Relaxed point defects in Zn2GeSiAs4 (I-4)

Each is one defect in a periodic cell, named by the atoms that it adds and removes. Nearby atoms may have rearranged, and its site needn't be the most stable one. Unless it was free, the lattice is the bulk crystal's, which may come from another functional.

One As vacancy (As23Ge6Si6Zn12, charge -3), loosely relaxed in r2SCAN:
47
Lattice="2.8198 -8.4593 -5.5305 2.8198 8.4593 -5.5305 8.4593 -2.8198 5.5305" pbc="T T T"
Zn 5.719 -2.877 -8.305
Si 8.492 -0.074 -8.251
Zn 5.606 2.776 -8.188
As 4.209 -4.284 -6.917
As 7.1 -1.436 -6.904
As 4.187 1.281 -6.863
Ge 5.608 -5.681 -5.454
Ge 11.301 -0.113 -5.493
Ge 5.69 5.55 -5.491
Zn 2.873 8.388 -5.508
Zn 8.518 -2.743 -5.383
Ge 5.757 0.009 -5.393
Zn 8.605 2.649 -5.403
As 6.998 -4.21 -4.066
As 12.685 -4.238 -4.082
As 4.282 -1.53 -4.115
As 4.336 4.085 -4.089
As 4.254 -7.131 -4.022
Zn 7.106 1.481 -4.034
As 9.866 -1.309 -3.935
Zn 8.519 -5.677 -2.795
Si 11.281 -2.804 -2.798
Zn 2.886 -0.038 -2.776
Zn 8.476 5.555 -2.757
Si 5.625 -2.863 -2.676
Si 11.291 2.776 -2.73
Si 5.727 2.736 -2.613
As 7.104 -1.359 -1.599
As 9.78 1.363 -1.607
As 9.967 -9.893 -1.416
As 7.119 -7.159 -1.43
As 9.913 -4.185 -1.418
As 1.447 -1.508 -1.395
As 4.333 -4.323 -1.312
As 4.243 1.445 -1.322
As 7.012 4.236 -1.27
Ge 8.46 -2.742 -0.062
Zn 11.26 0.071 -0.102
Zn 11.257 -5.662 0.023
Zn 5.708 -0.088 -0.048
Ge 8.565 2.788 -0.049
As 9.842 -7.066 1.432
As 7.187 -4.254 1.38
As 4.236 -1.413 1.422
As 9.906 -1.365 1.383
As 7.162 1.346 1.382
Si 8.513 -0.039 2.758

One As vacancy (As23Ge6Si6Zn12, charge +1), loosely relaxed in r2SCAN:
47
Lattice="2.8198 -8.4593 -5.5305 2.8198 8.4593 -5.5305 8.4593 -2.8198 5.5305" pbc="T T T"
Si 8.426 -0.029 -8.3
Zn 5.591 2.796 -8.31
Zn 5.631 -2.8 -8.23
As 4.185 -4.294 -6.948
As 7.059 -1.319 -6.895
As 4.252 1.349 -6.89
Ge 5.621 -5.645 -5.533
Zn 2.843 -2.784 -5.539
Zn 8.406 -2.799 -5.538
Ge 5.86 0.26 -5.271
As 9.965 -1.515 -4.153
As 4.348 -1.407 -4.192
As 4.253 -7.094 -4.123
As 7.011 -4.221 -4.126
As 12.67 -4.216 -4.122
As 4.254 4.177 -4.149
Zn 8.459 -5.652 -2.772
Si 5.606 -2.826 -2.812
Zn 2.825 -0.079 -2.826
Si 11.329 -2.849 -2.704
Si 5.548 2.829 -2.75
Zn 8.408 5.661 -2.749
Zn 8.667 -0.22 -2.603
As 4.222 1.406 -1.45
As 9.896 -9.846 -1.417
As 7.031 -7.148 -1.427
As 4.219 -4.206 -1.44
As 9.881 -4.2 -1.409
As 1.364 -1.455 -1.426
As 6.961 -1.453 -1.426
As 9.882 1.484 -1.443
As 6.976 4.154 -1.443
Zn 5.848 -5.48 -0.207
Zn 11.261 -0.016 -0.051
Ge 8.488 -8.464 0.004
Ge 2.807 -2.812 -0.01
Ge 8.448 -2.804 -0.013
Zn 5.605 0.019 -0.008
Ge 8.431 2.817 0.014
Zn 11.275 5.629 -0.007
As 9.848 -7.002 1.395
As 7.067 -4.237 1.444
As 4.175 -1.375 1.402
As 9.839 -1.388 1.399
As 7.072 1.357 1.406
Si 8.466 -5.645 2.735
Si 8.453 -0.026 2.746

One As vacancy (As23Ge6Si6Zn12, charge -1), loosely relaxed in r2SCAN:
47
Lattice="2.8198 -8.4593 -5.5305 2.8198 8.4593 -5.5305 8.4593 -2.8198 5.5305" pbc="T T T"
Zn 5.635 -0.02 -11.042
Zn 5.684 -2.894 -8.323
Si 8.408 -0.091 -8.313
Zn 5.55 2.754 -8.281
As 7.008 -1.377 -6.96
As 4.179 -4.274 -6.945
As 4.16 1.324 -6.888
Zn 8.381 -2.8 -5.574
Ge 5.623 -5.668 -5.55
Zn 2.851 -2.761 -5.543
Ge 11.288 -0.003 -5.52
Zn 2.833 2.827 -5.516
Ge 5.61 5.593 -5.504
Ge 5.91 0.275 -5.39
As 9.885 -1.462 -4.156
As 4.352 -1.371 -4.198
As 4.253 -7.101 -4.1
As 6.982 -4.207 -4.128
As 12.653 -4.208 -4.083
As 4.362 4.08 -4.075
Zn 8.429 -5.651 -2.783
Si 5.594 -2.813 -2.824
Zn 2.876 -0.046 -2.77
Si 5.903 2.595 -2.85
Si 11.266 -2.813 -2.746
Zn 8.396 5.641 -2.701
Zn 8.584 -0.084 -2.636
As 4.267 1.488 -1.459
As 9.899 -9.838 -1.399
As 7.005 -7.172 -1.442
As 4.211 -4.201 -1.445
As 9.858 -4.19 -1.417
As 1.385 -1.462 -1.407
As 6.955 -1.433 -1.435
As 9.891 1.503 -1.389
As 6.953 4.202 -1.377
Zn 5.844 -5.484 -0.206
Ge 8.441 -2.783 -0.009
Zn 5.568 0.033 -0.029
Ge 8.423 2.888 0.011
As 9.848 -6.991 1.397
As 4.192 -1.394 1.392
As 9.831 -1.377 1.439
As 7.07 1.37 1.392
As 7.068 -4.23 1.45
Si 8.468 -5.64 2.754
Si 8.439 0 2.761

One As vacancy (As23Ge6Si6Zn12, charge -2, atomic moments summing to 0.5 μB), loosely relaxed in r2SCAN:
47
Lattice="2.8198 -8.4593 -5.5305 2.8198 8.4593 -5.5305 8.4593 -2.8198 5.5305" pbc="T T T"
Zn 5.697 -2.89 -8.301
Si 8.485 -0.09 -8.273
Zn 5.603 2.745 -8.235
As 4.21 -4.292 -6.919
As 7.113 -1.459 -6.929
As 4.22 1.278 -6.854
Ge 5.63 -5.678 -5.48
Zn 2.829 -2.827 -5.504
Ge 11.313 -0.111 -5.48
Ge 5.664 5.561 -5.499
Zn 2.863 8.393 -5.514
Zn 8.504 -2.738 -5.366
Ge 5.855 0.021 -5.407
As 4.276 -7.143 -4.062
As 7.004 -4.221 -4.068
As 12.69 -4.242 -4.086
As 4.332 -1.498 -4.123
As 4.312 4.09 -4.118
As 9.892 -1.323 -3.927
Zn 7.257 1.406 -3.805
Zn 8.494 -5.68 -2.765
Si 11.301 -2.827 -2.769
Zn 2.892 -0.042 -2.78
Si 5.637 -2.865 -2.689
Si 11.28 2.759 -2.74
Zn 8.474 5.589 -2.727
Si 5.738 2.814 -2.625
As 7.093 -1.375 -1.591
As 9.707 1.362 -1.64
As 9.962 -9.877 -1.41
As 7.086 -7.185 -1.406
As 9.915 -4.201 -1.403
As 1.427 -1.507 -1.407
As 4.271 1.451 -1.357
As 4.284 -4.307 -1.343
As 7.014 4.275 -1.255
Ge 8.442 -2.761 -0.068
Zn 5.698 -0.076 -0.051
Zn 11.22 0.026 -0.112
Zn 5.776 -5.724 0.04
Ge 8.526 2.804 -0.033
As 9.858 -7.049 1.424
As 7.155 -4.255 1.415
As 4.235 -1.422 1.407
As 9.873 -1.391 1.396
As 7.128 1.346 1.393
Si 8.496 -0.032 2.755

One Zn vacancy (As24Ge6Si6Zn11, charge -2), loosely relaxed in r2SCAN:
47
Lattice="2.8198 -8.4593 -5.5305 2.8198 8.4593 -5.5305 8.4593 -2.8198 5.5305" pbc="T T T"
Zn 5.638 -2.83 -8.29
As 4.345 1.424 -7.116
As 4.202 -4.28 -6.911
As 7.09 -1.38 -6.936
Ge 5.598 0.011 -5.574
Zn 2.91 2.761 -5.631
Ge 5.623 -5.694 -5.487
Zn 8.471 -2.816 -5.522
Zn 2.875 -8.373 -5.43
As 7.016 -4.192 -4.126
As 12.647 -4.185 -4.105
As 4.277 -1.456 -4.119
As 9.924 -1.451 -4.116
As 7.011 1.445 -4.15
As 4.272 4.195 -4.145
As 4.196 -6.934 -3.932
Si 5.606 -8.445 -2.801
Zn 8.449 -5.638 -2.758
Zn 2.813 -0.02 -2.762
Zn 8.467 0.013 -2.785
Si 5.643 2.813 -2.791
Si 5.619 -2.855 -2.748
Si 11.295 -2.81 -2.72
As 4.114 -4.272 -1.603
As 9.909 -9.813 -1.385
As 7.006 -7.104 -1.412
As 9.912 -4.216 -1.378
As 7.024 -1.457 -1.426
As 1.345 -1.423 -1.374
As 4.27 1.446 -1.42
As 9.916 1.459 -1.417
As 7.022 4.185 -1.417
Zn 5.563 -5.584 -0.108
Ge 2.861 -2.845 -0.062
Ge 8.488 -8.396 0.048
Ge 8.461 -2.818 -0.002
Zn 5.647 -0.01 -0.003
Ge 8.47 2.819 0
Zn 11.222 -5.718 0.102
As 7.051 -4.256 1.377
As 4.181 -1.375 1.404
As 9.862 -1.364 1.385
As 7.096 1.37 1.418
As 9.889 -7.127 1.607
Si 8.464 -5.626 2.726
Zn 5.65 -2.793 2.765
Si 8.481 -0.006 2.767

One Si vacancy (As24Ge6Si5Zn12, charge -4), relaxed in r2SCAN:
47
Lattice="2.8198 -8.4593 -5.5305 2.8198 8.4593 -5.5305 8.4593 -2.8198 5.5305" pbc="T T T"
Zn 5.628 0.002 -11.037
Zn 5.737 -2.928 -8.417
Si 8.449 -0.039 -8.295
Zn 5.612 2.821 -8.203
As 7.11 -1.452 -6.966
As 4.213 -4.273 -6.942
As 4.203 1.343 -6.831
Zn 8.602 -2.931 -5.651
Ge 5.647 -5.774 -5.59
Zn 2.841 -2.815 -5.528
Ge 5.804 -0.002 -5.483
Ge 11.267 -0.001 -5.541
Ge 5.503 5.639 -5.499
Zn 8.347 2.704 -5.399
Zn 2.913 2.972 -5.425
As 6.977 -4.208 -4.186
As 4.226 -7.079 -4.051
As 12.681 -4.223 -4.069
As 9.931 -1.483 -4.115
As 4.292 -1.427 -4.126
As 4.495 4.098 -3.993
As 6.83 1.504 -3.944
Zn 8.427 0.046 -2.888
Zn 8.446 -5.642 -2.833
Si 5.628 -2.855 -2.778
Si 11.339 -2.815 -2.745
Zn 2.907 0.091 -2.698
Si 11.244 2.838 -2.747
Zn 8.352 5.596 -2.66
As 4.357 1.645 -1.561
As 6.924 3.978 -1.578
As 1.366 -1.381 -1.469
As 9.899 -9.822 -1.428
As 6.99 -7.065 -1.409
As 4.246 -4.167 -1.351
As 9.898 -4.19 -1.427
As 6.998 -1.433 -1.437
As 9.895 1.431 -1.404
Zn 5.508 0.082 -0.11
Ge 8.445 2.931 -0.071
Ge 8.433 -2.806 -0.01
As 7.102 1.383 1.344
As 9.817 -7.005 1.431
As 7.052 -4.255 1.419
As 4.183 -1.373 1.38
As 9.84 -1.349 1.394
Si 8.457 0.026 2.741

One Si vacancy (As24Ge6Si5Zn12, charge -3, atomic moments summing to 0.6 μB), relaxed in r2SCAN:
47
Lattice="2.8198 -8.4593 -5.5305 2.8198 8.4593 -5.5305 8.4593 -2.8198 5.5305" pbc="T T T"
Zn 5.643 0 -11.031
Zn 5.726 -2.927 -8.341
Si 8.445 -0.041 -8.293
Zn 5.605 2.832 -8.235
As 4.212 -4.281 -6.923
As 7.117 -1.442 -6.935
As 4.191 1.347 -6.88
Ge 5.648 -5.775 -5.574
Zn 8.607 -2.931 -5.631
Zn 2.843 -2.796 -5.524
Ge 5.758 0.024 -5.504
Zn 8.392 2.738 -5.468
Zn 2.863 2.89 -5.472
Ge 5.564 5.609 -5.508
As 6.985 -4.21 -4.186
As 12.694 -4.222 -4.069
As 9.908 -1.458 -4.112
As 4.291 -1.412 -4.126
As 4.433 4.058 -4.06
As 4.23 -7.081 -4.049
As 6.843 1.581 -4.013
Zn 8.45 -5.644 -2.834
Si 5.644 -2.837 -2.798
Si 11.314 -2.822 -2.753
Zn 8.399 0.068 -2.823
Si 11.252 2.834 -2.755
Zn 2.901 0.064 -2.661
Zn 8.389 5.593 -2.648
As 4.338 1.644 -1.555
As 6.953 3.994 -1.561
As 9.914 -9.826 -1.418
As 7.01 -7.081 -1.424
As 4.266 -4.173 -1.397
As 9.892 -4.192 -1.429
As 1.368 -1.417 -1.436
As 6.98 -1.421 -1.423
As 9.88 1.453 -1.4
Zn 5.491 0.086 -0.09
Ge 8.454 -8.463 -0.01
Ge 8.439 -2.803 -0.013
Ge 8.443 2.931 -0.043
As 7.103 1.375 1.349
As 9.82 -6.998 1.417
As 7.061 -4.251 1.41
As 4.191 -1.389 1.404
As 9.833 -1.375 1.417
Si 8.46 0.026 2.75

One Ge vacancy (As24Ge5Si6Zn12, charge -4), relaxed in r2SCAN:
47
Lattice="2.8198 -8.4593 -5.5305 2.8198 8.4593 -5.5305 8.4593 -2.8198 5.5305" pbc="T T T"
Zn 5.65 -0.014 -11.005
Si 8.458 -0.132 -8.268
Zn 5.779 -2.703 -8.212
Zn 5.513 2.714 -8.173
As 4.217 -4.235 -6.94
As 6.974 -1.125 -6.829
As 4.27 1.166 -6.782
Zn 8.321 -2.72 -5.636
Zn 2.908 2.776 -5.627
Ge 5.636 -5.671 -5.538
Ge 11.249 -0.004 -5.528
Ge 5.66 5.594 -5.54
Zn 2.891 -2.741 -5.418
Zn 8.385 2.69 -5.396
As 4.489 -1.355 -4.258
As 6.768 1.312 -4.257
As 9.823 -1.43 -4.154
As 4.293 -7.102 -4.062
As 6.976 -4.185 -4.124
As 4.269 4.2 -4.093
As 12.613 -4.157 -4.046
Zn 2.931 -0.12 -2.873
Zn 8.366 0.134 -2.881
Zn 8.445 -5.614 -2.765
Si 5.507 -2.828 -2.808
Si 5.749 2.799 -2.827
Si 11.291 2.807 -2.753
Zn 8.458 5.625 -2.763
Si 11.273 -2.659 -2.721
As 7.017 -1.481 -1.487
As 4.276 1.466 -1.468
As 9.924 -9.827 -1.406
As 7.004 -7.098 -1.429
As 4.273 -4.282 -1.378
As 9.931 -4.179 -1.424
As 1.398 -1.438 -1.406
As 9.89 1.45 -1.403
As 6.978 4.239 -1.367
Zn 5.679 0.006 -0.085
Ge 8.454 -2.818 -0.031
Ge 8.475 2.877 -0.003
As 4.252 -1.377 1.347
As 9.841 -7.025 1.415
As 7.099 -4.291 1.409
As 9.858 -1.384 1.401
As 7.104 1.386 1.403
Si 8.5 0 2.757

One Ge vacancy (As24Ge5Si6Zn12, charge -3, atomic moments summing to 0.6 μB), relaxed in r2SCAN:
47
Lattice="2.8198 -8.4593 -5.5305 2.8198 8.4593 -5.5305 8.4593 -2.8198 5.5305" pbc="T T T"
Zn 5.652 0.001 -11.022
Zn 5.721 -2.75 -8.252
Si 8.445 -0.081 -8.286
Zn 5.571 2.759 -8.222
As 4.202 -4.236 -6.933
As 6.939 -1.165 -6.885
As 4.311 1.199 -6.856
Ge 5.655 -5.651 -5.555
Zn 8.323 -2.717 -5.578
Zn 2.911 2.755 -5.557
Ge 11.257 -0.001 -5.531
Ge 5.654 5.599 -5.542
Zn 2.893 -2.736 -5.402
Zn 8.386 2.699 -5.385
As 4.492 -1.338 -4.265
As 6.772 1.321 -4.256
As 4.297 -7.075 -4.097
As 6.974 -4.176 -4.111
As 12.625 -4.183 -4.089
As 9.845 -1.415 -4.129
As 4.289 4.189 -4.088
Zn 2.933 -0.125 -2.862
Zn 8.353 0.121 -2.863
Zn 8.446 -5.619 -2.763
Si 5.506 -2.81 -2.803
Si 5.755 2.795 -2.81
Si 11.287 -2.73 -2.745
Si 11.287 2.805 -2.739
As 7.01 -1.481 -1.469
As 4.282 1.465 -1.463
As 9.921 -9.825 -1.412
As 6.996 -7.086 -1.416
As 4.283 -4.267 -1.373
As 9.926 -4.189 -1.415
As 1.396 -1.436 -1.403
As 9.897 1.416 -1.402
As 6.98 4.255 -1.369
Zn 5.661 0.001 -0.062
Ge 8.451 -2.821 -0.024
Ge 8.461 2.851 -0.009
As 9.831 -7.013 1.414
As 7.099 -4.294 1.414
As 4.227 -1.381 1.37
As 9.854 -1.402 1.416
As 7.096 1.38 1.407
Zn 5.644 -2.827 2.764
Si 8.497 0.003 2.759

One interstitial As atom (As25Ge6Si6Zn12, charge +1), relaxed in r2SCAN:
49
Lattice="2.8198 -8.4593 -5.5305 2.8198 8.4593 -5.5305 8.4593 -2.8198 5.5305" pbc="T T T"
Zn 5.623 2.814 -8.303
Zn 6.644 -2.83 -8.232
As 4.153 1.435 -6.894
As 7.316 -1.163 -6.812
As 3.718 -4.418 -6.714
Ge 5.594 -5.612 -5.584
Zn 8.532 -2.842 -5.515
Ge 5.604 0.032 -5.55
Ge 11.251 -0.02 -5.532
Zn 2.835 8.361 -5.488
As 4.586 4.075 -4.338
As 7.009 -4.171 -4.201
As 7.084 1.361 -4.152
As 4.253 -7.084 -4.143
As 12.424 -4.164 -4.107
As 4.257 -1.416 -4.139
As 9.892 -1.438 -4.088
As 1.711 4.895 -3.273
Si 5.726 -8.371 -2.822
Zn 8.451 -5.576 -2.809
Si 5.667 -2.802 -2.848
Zn 2.741 -0.015 -2.795
Si 5.712 2.718 -2.848
Si 11.204 2.804 -2.76
Zn 8.369 5.581 -2.824
Si 11.211 -2.749 -2.668
Zn 8.464 -0.03 -2.741
As 4.344 -4.205 -1.53
As 4.178 1.483 -1.52
As 6.93 4.164 -1.497
As 9.758 -10.011 -1.35
As 7.088 -7.041 -1.44
As 9.805 -4.127 -1.395
As 1.363 -1.498 -1.424
As 6.959 -1.421 -1.429
As 9.837 1.469 -1.386
Ge 2.976 -2.802 -0.151
Zn 5.545 0.053 -0.095
Zn 5.638 -5.663 -0.048
Ge 8.36 -2.785 0.011
Ge 8.292 2.805 -0.049
Zn 11.079 -5.482 0.143
Zn 11.184 0.085 0.087
As 7.034 -4.283 1.397
As 4.218 -1.35 1.361
As 9.743 -1.372 1.435
As 6.951 1.349 1.395
As 9.765 -7.033 1.458
Si 8.217 -0.145 2.785

One interstitial As atom (As25Ge6Si6Zn12, charge +3), loosely relaxed in r2SCAN:
49
Lattice="2.8198 -8.4593 -5.5305 2.8198 8.4593 -5.5305 8.4593 -2.8198 5.5305" pbc="T T T"
Zn 5.612 -2.789 -8.269
As 4.159 -4.216 -6.952
As 7.096 -1.312 -6.976
As 4.137 1.459 -6.965
Zn 8.52 -2.96 -5.697
Ge 5.587 -5.594 -5.579
Ge 5.552 0.056 -5.601
Zn 2.861 2.85 -5.441
As 9.992 -1.457 -4.188
As 6.965 1.519 -4.172
As 4.253 -7.028 -4.13
As 6.95 -4.194 -4.069
As 12.671 -4.101 -4.094
As 4.211 -1.395 -4.106
As 4.277 4.26 -4.074
As 7.456 -1.347 -3.985
Si 5.665 -8.401 -2.834
Zn 2.775 -5.616 -2.815
Zn 8.514 -5.594 -2.772
Zn 2.794 0.079 -2.764
Si 5.482 -2.871 -2.702
Si 11.275 -2.836 -2.694
Zn 8.693 0.373 -2.701
Si 5.617 2.866 -2.739
As 6.995 -7.002 -1.474
As 7.117 4.171 -1.485
As 9.88 -9.776 -1.414
As 4.136 -4.225 -1.354
As 9.89 -4.172 -1.378
As 6.929 -1.472 -1.377
As 1.386 -1.362 -1.406
As 4.233 1.51 -1.421
As 10.056 1.613 -1.286
Ge 8.464 -8.308 -0.092
Zn 11.271 -11.202 -0.016
Zn 5.674 -5.574 -0.023
Zn 11.271 -5.627 0.01
Ge 2.779 -2.757 0.01
Ge 8.487 -2.786 0.016
Zn 5.602 0.135 0.003
Ge 8.488 2.893 0.052
As 9.804 -6.962 1.417
As 7.077 -4.201 1.401
As 4.21 -1.336 1.371
As 9.813 -1.312 1.419
As 7.091 1.435 1.391
Si 8.495 -5.527 2.745
Zn 5.662 -2.728 2.724
Si 8.432 0.051 2.755

One interstitial As atom (As25Ge6Si6Zn12, charge -1), loosely relaxed in r2SCAN:
49
Lattice="2.8198 -8.4593 -5.5305 2.8198 8.4593 -5.5305 8.4593 -2.8198 5.5305" pbc="T T T"
Zn 5.717 -2.82 -8.332
As 4.227 -4.276 -7.015
As 7.144 -1.302 -6.994
As 4.23 1.319 -6.953
Ge 5.601 -5.655 -5.581
Zn 2.85 -2.9 -5.558
Zn 8.544 -2.75 -5.647
Zn 2.866 2.791 -5.564
Ge 5.663 -0.044 -5.539
Zn 2.924 8.22 -5.547
Ge 11.582 -0.257 -5.34
Zn 8.38 2.894 -5.192
As 4.161 -7.124 -4.273
As 7.003 -4.084 -4.308
As 4.304 4.183 -4.176
As 12.649 -4.262 -4.133
As 4.261 -1.476 -4.143
As 9.943 -1.514 -4.051
As 6.978 1.369 -4.025
Zn 8.424 -5.465 -2.886
Si 5.597 -8.262 -2.782
Zn 2.894 -5.7 -2.762
Si 5.647 -2.852 -2.805
Zn 2.83 0.013 -2.826
Si 5.62 2.818 -2.765
Si 11.298 -2.905 -2.74
Zn 8.494 -0.053 -2.716
As 8.024 -8.092 -1.907
As 6.338 -6.321 -1.744
As 1.433 -1.519 -1.495
As 7.062 4.17 -1.456
As 10.115 -10.05 -1.395
As 9.908 -4.259 -1.388
As 4.312 -4.238 -1.388
As 7.013 -1.485 -1.413
As 4.252 1.442 -1.427
As 9.957 1.427 -1.44
Ge 2.851 -2.829 -0.094
Ge 8.473 -2.845 -0.019
Zn 5.611 -0.045 -0.002
Ge 8.469 2.748 -0.046
As 9.842 -1.364 1.362
As 4.082 -1.347 1.391
As 7.046 1.366 1.42
As 9.932 -7.046 1.47
As 7.123 -4.2 1.489
Si 8.484 -5.679 2.724
Zn 5.601 -2.708 2.761
Si 8.453 -0.044 2.757

One interstitial As atom (As25Ge6Si6Zn12, charge -3), loosely relaxed in r2SCAN:
49
Lattice="2.8198 -8.4593 -5.5305 2.8198 8.4593 -5.5305 8.4593 -2.8198 5.5305" pbc="T T T"
As 5.083 -0.597 -9.15
Zn 5.705 -2.765 -8.244
Si 8.418 -0.012 -8.245
Zn 5.61 2.7 -8.212
As 4.24 -4.313 -6.991
As 7.215 -1.434 -6.764
As 4.102 1.391 -6.764
Zn 2.86 -2.866 -5.594
Ge 11.279 -0.102 -5.49
Ge 5.66 -0.009 -5.512
Zn 8.432 2.793 -5.453
Ge 5.605 -5.698 -5.447
Zn 8.563 -2.914 -5.407
As 4.179 -7.217 -4.117
As 7.052 -4.252 -4.06
As 4.289 -1.489 -4.121
As 4.228 4.234 -4.113
As 10.001 -1.576 -4.037
As 7.007 1.398 -4.05
As 11.466 -5.405 -3.834
Si 11.437 -2.968 -2.765
Si 5.66 -2.876 -2.76
Zn 8.499 -0.107 -2.776
Zn 2.836 0.009 -2.829
Si 5.588 2.815 -2.807
Zn 8.398 -5.752 -2.649
As 1.433 -1.553 -1.565
As 9.821 -9.887 -1.453
As 9.934 1.376 -1.497
As 6.929 4.215 -1.524
As 4.259 -4.238 -1.391
As 9.894 -4.205 -1.386
As 7.022 -1.513 -1.385
As 4.227 1.467 -1.443
As 6.966 -7.157 -1.291
Ge 9.088 3.49 -0.613
Zn 10.886 5.16 -0.434
Zn 5.625 0.018 -0.114
Ge 2.806 -2.822 -0.022
Ge 8.448 -2.89 0.057
Zn 11.2 0.046 0.098
As 9.928 -7.122 1.346
As 4.138 -1.281 1.327
As 7.074 -4.311 1.484
As 9.748 -1.365 1.457
As 6.935 1.267 1.475
Si 8.522 -5.806 2.659
Zn 5.487 -2.754 2.664
Si 8.337 -0.019 2.787

One interstitial As atom (As25Ge6Si6Zn12, charge +2, atomic moments summing to 0.6 μB), relaxed in r2SCAN:
49
Lattice="2.8198 -8.4593 -5.5305 2.8198 8.4593 -5.5305 8.4593 -2.8198 5.5305" pbc="T T T"
Zn 5.575 -2.77 -8.269
Zn 5.582 2.8 -8.301
As 7.1 -1.353 -6.983
As 4.186 -4.257 -6.933
As 4.174 1.375 -6.913
Zn 8.346 -2.99 -5.667
Ge 5.62 -0.031 -5.559
Ge 5.582 -5.671 -5.542
Zn 2.816 -2.849 -5.505
Zn 2.843 2.806 -5.482
As 10.108 -1.752 -4.316
As 6.747 1.78 -4.32
As 4.226 -7.076 -4.11
As 6.952 -4.265 -4.121
As 12.668 -4.125 -4.089
As 4.239 -1.431 -4.119
As 4.185 4.329 -4.125
As 7.865 -1.092 -3.648
Si 5.646 -8.438 -2.817
Zn 8.442 -5.648 -2.766
Si 5.535 -2.9 -2.792
Zn 2.838 0.067 -2.802
Zn 8.441 1.069 -2.814
Si 5.51 2.97 -2.757
Si 11.313 -2.879 -2.659
As 7.053 4.209 -1.49
As 9.891 -9.781 -1.406
As 6.981 -7.071 -1.409
As 4.164 -4.206 -1.414
As 9.894 -4.244 -1.393
As 6.949 -1.574 -1.393
As 1.426 -1.336 -1.414
As 4.248 1.496 -1.437
As 10.049 1.643 -1.274
Zn 5.698 -5.514 -0.06
Zn 11.267 -11.236 -0.016
Ge 8.458 -8.385 -0.012
Ge 2.803 -2.756 -0.011
Ge 8.526 -2.835 0.014
Zn 5.67 0.11 -0.047
Ge 8.453 2.923 0.058
As 7.096 -4.196 1.426
As 4.226 -1.321 1.351
As 9.818 -1.329 1.416
As 7.092 1.422 1.401
As 9.805 -6.985 1.457
Zn 5.648 -2.723 2.737
Si 8.52 -5.514 2.776
Si 8.445 0.04 2.762

One interstitial As atom (As25Ge6Si6Zn12, charge -2, atomic moments summing to 0.6 μB), loosely relaxed in r2SCAN:
49
Lattice="2.8198 -8.4593 -5.5305 2.8198 8.4593 -5.5305 8.4593 -2.8198 5.5305" pbc="T T T"
As 5.112 -0.696 -9.231
Zn 5.766 -2.814 -8.182
Si 8.436 -0.034 -8.196
Zn 5.615 2.752 -8.159
As 4.23 -4.3 -6.967
As 4.114 1.378 -6.783
As 7.227 -1.447 -6.719
Zn 2.845 -2.855 -5.575
Ge 5.554 -5.727 -5.454
Ge 11.287 -0.103 -5.487
Ge 5.657 -0.016 -5.507
Zn 8.552 -2.973 -5.381
Zn 8.433 2.794 -5.431
As 10.009 -1.598 -4.059
As 4.288 -1.489 -4.12
As 6.994 1.393 -4.05
As 4.22 4.231 -4.144
As 4.134 -7.239 -4.006
As 6.997 -4.288 -4.043
As 11.421 -5.317 -3.933
Si 11.456 -2.956 -2.777
Zn 8.494 -0.128 -2.808
Zn 2.84 0.009 -2.834
Si 5.562 2.814 -2.82
Si 5.647 -2.863 -2.74
Zn 8.387 -5.722 -2.609
As 1.441 -1.553 -1.577
As 6.895 4.23 -1.567
As 9.82 -9.869 -1.467
As 9.925 1.36 -1.539
As 4.27 -4.22 -1.355
As 9.912 -4.188 -1.384
As 7.028 -1.496 -1.382
As 4.214 1.46 -1.432
As 6.974 -7.151 -1.263
Ge 9.055 3.48 -0.723
Zn 10.861 5.144 -0.511
Zn 5.664 0.063 -0.1
Ge 2.809 -2.8 -0.017
Ge 8.454 -2.875 0.055
Zn 11.192 0.049 0.06
As 4.148 -1.258 1.33
As 9.937 -7.13 1.351
As 9.769 -1.359 1.448
As 7.091 -4.306 1.483
As 6.973 1.302 1.546
Zn 5.495 -2.75 2.646
Si 8.532 -5.809 2.652
Si 8.383 -0.027 2.808

One interstitial Zn atom (As24Ge6Si6Zn13, charge +2), loosely relaxed in r2SCAN:
49
Lattice="2.8198 -8.4593 -5.5305 2.8198 8.4593 -5.5305 8.4593 -2.8198 5.5305" pbc="T T T"
Zn 5.667 -2.773 -8.267
Zn 5.662 2.819 -8.271
As 4.26 -4.264 -6.931
As 7.089 -1.325 -6.924
As 4.194 1.409 -6.91
Zn 2.852 -8.425 -5.51
Ge 5.659 -5.648 -5.519
Zn 2.855 -2.849 -5.542
Zn 8.46 -2.749 -5.519
Ge 5.654 0.036 -5.524
Zn 2.874 2.871 -5.48
As 7.038 -4.182 -4.152
As 4.282 -1.445 -4.158
As 4.287 -7.068 -4.104
As 12.701 -4.116 -4.056
As 9.911 -1.409 -4.088
As 7.015 1.471 -4.096
As 4.29 4.253 -4.085
Si 5.648 -8.447 -2.766
Si 5.6 -2.873 -2.846
Zn 8.464 0.036 -2.787
Si 5.664 2.861 -2.759
Zn 8.394 -5.594 -2.73
Si 11.285 -2.773 -2.741
Zn 2.944 -0.055 -2.709
As 9.893 -9.833 -1.371
As 7.038 -7.1 -1.408
As 4.284 -4.192 -1.396
As 9.953 -4.226 -1.429
As 6.976 -1.54 -1.403
As 1.393 -1.417 -1.4
As 4.296 1.482 -1.412
As 9.952 1.588 -1.383
As 7.009 4.259 -1.397
Zn 8.53 -0.023 -0.124
Ge 8.467 -8.445 0.02
Zn 5.658 -5.67 -0.011
Ge 8.439 -2.96 -0.006
Ge 2.849 -2.798 -0.008
Zn 5.596 -0.009 0.015
Ge 8.498 2.994 0.026
As 9.881 -7.028 1.408
As 7.06 -4.307 1.443
As 4.201 -1.374 1.441
As 7.149 1.408 1.428
As 9.807 -1.423 1.466
Si 8.556 -5.605 2.703
Zn 5.663 -2.799 2.774
Si 8.471 0.002 2.872
